Relaxed structures: Fm-3m YSe(100) on R-3m MgCN2(01-12)

5 cells of YSe(100) on 5 of MgCN2(01-12), with [001] along [20-2-1]; the film is strained by +4.8% and −5.0% in the plane and +0.2% along its normal. The learned potential PET-MAD placed the film on the substrate, for up to three pairs of terminations. DFT then relaxed up to 6 Å on each side of the interface, with the rest of the substrate held and the rest of the film rigid, and the same atoms of each slab alone.

The interface (35 C, 35 Mg, 70 N, 25 Se and 25 Y atoms), relaxed in r2SCAN+rVV10:
190
Lattice="3.2429 5.0642 0 -12.9714 5.0642 0 0 0 44.8" pbc="T T F"
N -4.866 2.479 7
N -1.623 2.479 7
N -11.352 7.543 7
N -8.109 7.543 7
N -4.866 7.543 7
C -1.621 1.314 7.326
C -11.35 6.379 7.326
C -8.107 6.379 7.326
C -4.864 6.379 7.326
C -1.621 6.379 7.326
Mg -6.487 3.781 7.439
Mg -3.244 3.781 7.439
Mg -0.001 3.781 7.439
Mg -9.73 8.845 7.439
Mg -6.487 8.845 7.439
N -11.351 5.197 7.693
N -8.108 5.197 7.693
N -4.865 5.197 7.693
N -1.622 5.197 7.693
N 1.621 5.197 7.693
N -6.487 3.556 9.572
N -3.244 3.556 9.572
N -0.001 3.556 9.572
N -9.73 8.62 9.572
N -6.487 8.62 9.572
Mg -11.351 4.945 9.934
Mg -8.108 4.945 9.934
Mg -4.866 4.945 9.934
Mg -1.623 4.945 9.934
Mg 1.62 4.945 9.934
C -3.244 2.411 9.985
C -0.001 2.411 9.985
C -9.73 7.475 9.985
C -6.487 7.475 9.985
C -3.244 7.475 9.985
N -0.001 1.263 10.398
N -9.729 6.327 10.398
N -6.486 6.327 10.398
N -3.243 6.327 10.398
N -0.001 6.327 10.398
N -11.35 4.582 12.117
N -8.107 4.582 12.117
N -4.864 4.582 12.117
N -1.621 4.582 12.117
N 1.621 4.582 12.117
Mg 0 0.911 12.57
C -8.107 3.443 12.57
C -4.864 3.443 12.57
C -1.621 3.443 12.57
C 1.621 3.443 12.57
Mg -9.729 5.975 12.57
Mg -6.486 5.975 12.57
Mg -3.243 5.975 12.57
Mg 0 5.975 12.57
C -8.107 8.507 12.57
N -4.864 2.304 13.023
N -1.621 2.304 13.023
N -11.35 7.369 13.023
N -8.107 7.369 13.023
N -4.864 7.369 13.023
N 0 0.556 14.726
N -9.729 5.62 14.726
N -6.486 5.62 14.726
N -3.243 5.62 14.726
N 0 5.62 14.726
Mg -4.864 1.949 15.179
Mg -1.621 1.949 15.179
C -9.729 4.481 15.179
C -6.486 4.481 15.179
C -3.243 4.481 15.179
C 0 4.481 15.179
Mg -11.35 7.013 15.179
Mg -8.107 7.013 15.179
Mg -4.864 7.013 15.179
C -9.729 9.546 15.179
N -6.486 3.343 15.632
N -3.243 3.343 15.632
N 0 3.343 15.632
N -9.729 8.407 15.632
N -6.486 8.407 15.632
N -1.621 1.594 17.335
N -11.35 6.658 17.335
N -8.107 6.658 17.335
N -4.864 6.658 17.335
N -1.621 6.658 17.335
Mg -6.486 2.988 17.788
Mg -3.243 2.988 17.788
Mg 0 2.988 17.788
C -11.35 5.52 17.788
C -8.107 5.52 17.788
C -4.864 5.52 17.788
C -1.621 5.52 17.788
C 1.621 5.52 17.788
Mg -9.729 8.052 17.788
Mg -6.486 8.052 17.788
N -8.107 4.381 18.242
N -4.864 4.381 18.242
N -1.621 4.381 18.242
N 1.621 4.381 18.242
N -8.107 9.445 18.242
N -0.009 2.58 19.934
N -9.703 7.726 19.945
N -3.272 2.585 19.96
N -6.492 2.673 19.989
N -6.463 7.781 19.979
C -3.254 1.424 20.346
C -3.241 6.566 20.343
C -0.02 1.46 20.423
Mg -1.645 3.958 20.372
Mg 1.627 3.977 20.391
Mg -8.087 4.108 20.443
Mg -4.88 4.052 20.407
C -9.721 6.607 20.439
C -6.458 6.64 20.423
Mg -8.092 9.13 20.435
N 0.01 5.326 20.728
N -3.238 5.396 20.696
N -0.027 0.338 20.913
N -9.737 5.489 20.933
N -6.457 5.503 20.869
N -1.684 3.588 22.637
N 1.555 3.57 22.594
N -8.035 3.891 22.62
N -4.815 3.861 22.646
N -8.093 8.798 22.607
C -4.819 2.63 22.793
Mg -0.086 5.033 22.822
Mg -3.211 5.214 22.825
N -1.582 6.496 22.895
C -1.73 2.422 23.045
Mg 3.171 5.028 23.049
C -4.729 7.794 23.018
C 1.542 2.463 23.121
Mg -9.691 5.162 23.102
Mg -6.369 5.26 23.084
C -8.061 7.686 23.117
N -1.77 1.263 23.439
N -4.67 6.651 23.433
N -11.428 6.415 23.646
N -8.032 6.575 23.637
Se -9.483 4.307 25.807
Se -9.907 8.828 25.797
Se -5.79 5.025 25.893
Se -0.72 2.898 26.02
Se -1.628 6.435 25.988
Y 0.945 5.488 26.245
Y -11.519 6.24 26.174
Y -7.883 6.884 26.162
Y -4.157 7.519 26.16
Y -3.281 3.913 26.401
Y -9.434 4.446 28.774
Y -5.537 5.466 28.808
Y -9.981 8.608 28.783
Y -0.926 2.514 28.883
Y -1.617 6.504 28.873
Se -7.149 2.951 28.974
Se 0.696 5.026 29.014
Se -11.624 6.061 29.004
Se -7.797 6.987 28.997
Se -3.237 3.989 29.094
Se -0.95 2.47 31.826
Y -7.111 2.976 31.826
Y -3.22 3.989 31.826
Se -9.381 4.495 31.826
Y 0.672 5.002 31.826
Se -5.49 5.508 31.826
Y -11.651 6.015 31.826
Se -1.598 6.521 31.826
Y -7.76 7.027 31.826
Se -10.03 8.547 31.826
Se -7.112 2.973 34.614
Se -3.22 3.986 34.614
Se 0.671 4.999 34.614
Se -11.652 6.012 34.614
Se -7.76 7.025 34.614
Y -0.95 2.464 34.778
Y -9.381 4.49 34.778
Y -5.49 5.503 34.778
Y -1.598 6.516 34.778
Y -10.03 8.541 34.778
Y -7.112 2.975 37.334
Y -3.221 3.988 37.334
Y 0.671 5.001 37.334
Y -11.652 6.013 37.334
Y -7.761 7.026 37.334
Se -0.949 2.471 37.765
Se -9.38 4.497 37.765
Se -5.489 5.51 37.765
Se -1.597 6.523 37.765
Se -10.029 8.549 37.765

The strained slab of Fm-3m YSe(100) alone (25 Se and 25 Y atoms), relaxed in r2SCAN+rVV10:
50
Lattice="3.2429 5.0642 0 -12.9714 5.0642 0 0 0 25.6" pbc="T T F"
Se -0.877 2.44 6.745
Se -9.309 4.466 6.745
Se -5.417 5.478 6.745
Se -1.526 6.491 6.745
Se -9.957 8.517 6.745
Y -7.039 2.946 7.273
Y -3.148 3.959 7.273
Y 0.744 4.972 7.273
Y -11.579 5.985 7.273
Y -7.688 6.998 7.273
Y -0.878 2.439 9.728
Y -9.309 4.465 9.728
Y -5.418 5.478 9.728
Y -1.526 6.491 9.728
Y -9.958 8.516 9.728
Se -7.039 2.946 10.025
Se -3.148 3.959 10.025
Se 0.744 4.972 10.025
Se -11.579 5.984 10.025
Se -7.688 6.997 10.025
Se -0.877 2.441 12.807
Y -7.039 2.947 12.807
Y -3.147 3.96 12.807
Se -9.309 4.467 12.807
Y 0.744 4.973 12.807
Se -5.417 5.48 12.807
Y -11.579 5.986 12.807
Se -1.526 6.492 12.807
Y -7.687 6.999 12.807
Se -9.957 8.518 12.807
Se -7.039 2.945 15.595
Se -3.147 3.958 15.595
Se 0.744 4.971 15.595
Se -11.579 5.983 15.595
Se -7.687 6.996 15.595
Y -0.877 2.436 15.759
Y -9.309 4.461 15.759
Y -5.417 5.474 15.759
Y -1.526 6.487 15.759
Y -9.957 8.513 15.759
Y -7.04 2.946 18.314
Y -3.148 3.959 18.314
Y 0.743 4.972 18.314
Y -11.58 5.985 18.314
Y -7.688 6.998 18.314
Se -0.876 2.443 18.746
Se -9.307 4.469 18.746
Se -5.416 5.481 18.746
Se -1.525 6.494 18.746
Se -9.956 8.52 18.746
